Relaxed point defects in FeZrScAl3 (R3m)

Each is one defect in a periodic cell, named by the atoms that it adds and removes. Nearby atoms may have rearranged, and its site needn't be the most stable one. Unless it was free, the lattice is the bulk crystal's, which may come from another functional.

One Sc vacancy (Al24Fe8Sc7Zr8, net moment 12.7 μB), relaxed in r2SCAN:
47
Lattice="-5.2995 3.0597 8.4085 -5.2995 -3.0597 -8.4085 0 -6.1194 8.4085" pbc="T T T"
Fe -5.3 -3.06 -8.383
Al -5.3 -4.58 -6.269
Al -6.616 -2.3 -6.269
Al -3.983 -2.3 -6.269
Zr -5.3 -3.06 -3.486
Al -5.3 -7.646 -2.078
Al -9.271 -0.767 -2.078
Al -1.328 -0.767 -2.078
Zr -5.3 -6.023 0.477
Zr -7.866 -1.578 0.477
Zr -2.733 -1.578 0.477
Al -7.941 -6.114 2.109
Al -2.658 -6.114 2.109
Al -9.266 -3.82 2.109
Al -6.628 -3.827 2.104
Al -3.971 -3.827 2.104
Al -1.333 -3.82 2.109
Al -5.3 -1.526 2.104
Al -6.624 0.756 2.109
Al -3.975 0.756 2.109
Sc -5.3 -6.121 3.672
Sc -7.951 -1.529 3.672
Sc -2.648 -1.529 3.672
Fe -5.3 -3.06 4.199
Zr -7.96 -4.596 4.717
Zr -2.639 -4.596 4.717
Zr -5.3 0.012 4.717
Al -6.637 -6.86 6.289
Al -3.962 -6.86 6.289
Al -5.3 -4.579 6.284
Al -9.26 -2.318 6.289
Al -6.615 -2.3 6.284
Al -3.984 -2.3 6.284
Al -1.339 -2.318 6.289
Al -7.922 -0.001 6.289
Al -2.677 -0.001 6.289
Sc -7.953 -4.592 7.896
Sc -2.646 -4.592 7.896
Sc -5.3 0.004 7.896
Fe -5.3 -6.066 8.408
Fe -7.903 -1.556 8.408
Fe -2.696 -1.556 8.408
Zr -5.3 -3.06 8.911
Sc -5.3 -3.06 12.088
Fe -7.923 -4.574 12.618
Fe -2.677 -4.574 12.618
Fe -5.3 -0.031 12.618

One Zr vacancy (Al24Fe8Sc8Zr7, net moment 12.5 μB), relaxed in r2SCAN:
47
Lattice="-5.2995 3.0597 8.4085 -5.2995 -3.0597 -8.4085 0 -6.1194 8.4085" pbc="T T T"
Fe -5.3 -3.06 -8.402
Al -5.3 -7.655 -2.062
Al -9.279 -0.762 -2.062
Al -1.32 -0.762 -2.062
Sc -5.3 -3.06 -0.671
Zr -5.3 -6.125 0.522
Zr -7.954 -1.527 0.522
Zr -2.645 -1.527 0.522
Al -7.941 -6.115 2.09
Al -2.658 -6.115 2.09
Al -9.266 -3.82 2.09
Al -6.623 -3.824 2.085
Al -3.976 -3.824 2.085
Al -1.333 -3.82 2.09
Al -5.3 -1.531 2.085
Al -6.624 0.755 2.09
Al -3.975 0.755 2.09
Sc -5.3 -6.221 3.717
Sc -8.037 -1.479 3.717
Sc -2.562 -1.479 3.717
Fe -5.3 -3.06 4.196
Zr -7.951 -4.591 4.701
Zr -2.648 -4.591 4.701
Zr -5.3 0.002 4.701
Al -6.653 -6.866 6.322
Al -3.946 -6.866 6.322
Al -5.3 -4.589 6.293
Al -9.272 -2.328 6.322
Al -6.624 -2.295 6.293
Al -3.975 -2.295 6.293
Al -1.327 -2.328 6.322
Al -7.919 0.015 6.322
Al -2.68 0.015 6.322
Sc -7.942 -4.586 7.88
Sc -2.657 -4.586 7.88
Sc -5.3 -0.008 7.88
Fe -5.3 -6.12 8.4
Fe -7.95 -1.53 8.4
Fe -2.649 -1.53 8.4
Zr -5.3 -3.06 8.919
Al -9.273 -5.354 10.507
Al -1.326 -5.354 10.507
Al -5.3 1.528 10.507
Sc -5.3 -3.06 12.092
Fe -7.862 -4.539 12.624
Fe -2.737 -4.539 12.624
Fe -5.3 -0.101 12.624

One Fe vacancy (Al24Fe7Sc8Zr8, net moment 7.1 μB), relaxed in r2SCAN:
47
Lattice="-5.2995 3.0597 8.4085 -5.2995 -3.0597 -8.4085 0 -6.1194 8.4085" pbc="T T T"
Fe -5.3 -6.113 -4.202
Fe -7.944 -1.533 -4.202
Fe -2.655 -1.533 -4.202
Zr -5.3 -3.06 -3.721
Al -5.3 -7.64 -2.095
Al -3.979 -5.363 -2.102
Al -2.645 -3.052 -2.102
Al -9.266 -0.77 -2.095
Al -6.633 -0.764 -2.102
Al -3.966 -0.764 -2.102
Al -1.333 -0.77 -2.095
Sc -5.3 -3.06 -0.532
Fe -7.93 -4.578 0.004
Fe -2.669 -4.578 0.004
Fe -5.3 -0.023 0.004
Zr -5.3 -6.039 0.519
Zr -7.88 -1.57 0.519
Zr -2.72 -1.57 0.519
Al -7.946 -6.119 2.098
Al -2.653 -6.119 2.098
Al -9.272 -3.822 2.098
Al -6.627 -3.826 2.126
Al -3.972 -3.826 2.126
Al -1.327 -3.822 2.098
Al -5.3 -1.527 2.126
Al -6.626 0.762 2.098
Al -3.973 0.762 2.098
Sc -5.3 -6.131 3.672
Sc -7.959 -1.524 3.672
Sc -2.64 -1.524 3.672
Fe -5.3 -3.06 4.211
Zr -7.963 -4.597 4.725
Zr -2.636 -4.597 4.725
Zr -5.3 0.016 4.725
Al -5.3 -4.585 6.306
Al -6.621 -2.297 6.306
Al -3.978 -2.297 6.306
Al -1.321 -2.303 6.306
Al -2.655 0.008 6.306
Sc -7.914 -4.569 7.883
Sc -2.685 -4.569 7.883
Sc -5.3 -0.04 7.883
Zr -5.3 -3.06 8.936
Al -9.276 -5.356 10.486
Al -1.323 -5.356 10.486
Al -5.3 1.532 10.486
Sc -5.3 -3.06 12.114

One Al vacancy (Al23Fe8Sc8Zr8, net moment 9.8 μB), relaxed in r2SCAN:
47
Lattice="-5.2995 3.0597 8.4085 -5.2995 -3.0597 -8.4085 0 -6.1194 8.4085" pbc="T T T"
Al -6.62 -2.297 -6.305
Al -3.978 -2.3 -6.297
Fe -7.921 -1.527 -4.194
Zr -5.322 -3.1 -3.703
Al -6.62 -5.357 -2.097
Al -2.71 -3.001 -2.101
Al -6.571 -0.784 -2.097
Sc -5.322 -3.105 -0.508
Fe -7.943 -4.593 0.01
Fe -2.661 -4.571 -0.001
Fe -0.022 0 -0.001
Zr -5.29 -6.125 0.512
Zr -7.932 -1.532 0.502
Zr -2.652 -1.528 0.519
Al -7.949 -6.114 2.112
Al -2.647 -6.114 2.112
Al -9.271 -3.827 2.109
Al -6.629 -3.828 2.112
Al -3.97 -3.827 2.104
Al -5.3 -1.528 2.101
Al -6.62 0.763 2.11
Al -3.976 0.765 2.101
Sc -5.295 -6.122 3.678
Sc -7.951 -1.522 3.687
Sc -2.649 -1.53 3.677
Fe -5.288 -3.085 4.215
Fe -0.01 -3.054 4.204
Fe -7.94 1.524 4.219
Zr -7.931 -4.6 4.724
Zr -2.626 -4.55 4.705
Zr -5.301 0.001 4.71
Al -1.406 -6.861 6.308
Al -10.592 -4.588 6.304
Al -5.257 -4.626 6.312
Al -9.272 -2.302 6.304
Al -6.62 -2.294 6.307
Al -3.98 -2.293 6.31
Al -2.654 0.004 6.31
Al -3.974 2.291 6.307
Sc -7.947 -4.591 7.892
Sc -2.622 -4.547 7.9
Sc -5.318 0.011 7.874
Fe -5.315 -6.11 8.406
Zr -5.289 -3.074 8.911
Al -6.627 -0.766 10.504
Al -5.3 1.532 10.504
Sc -5.307 -3.062 12.095
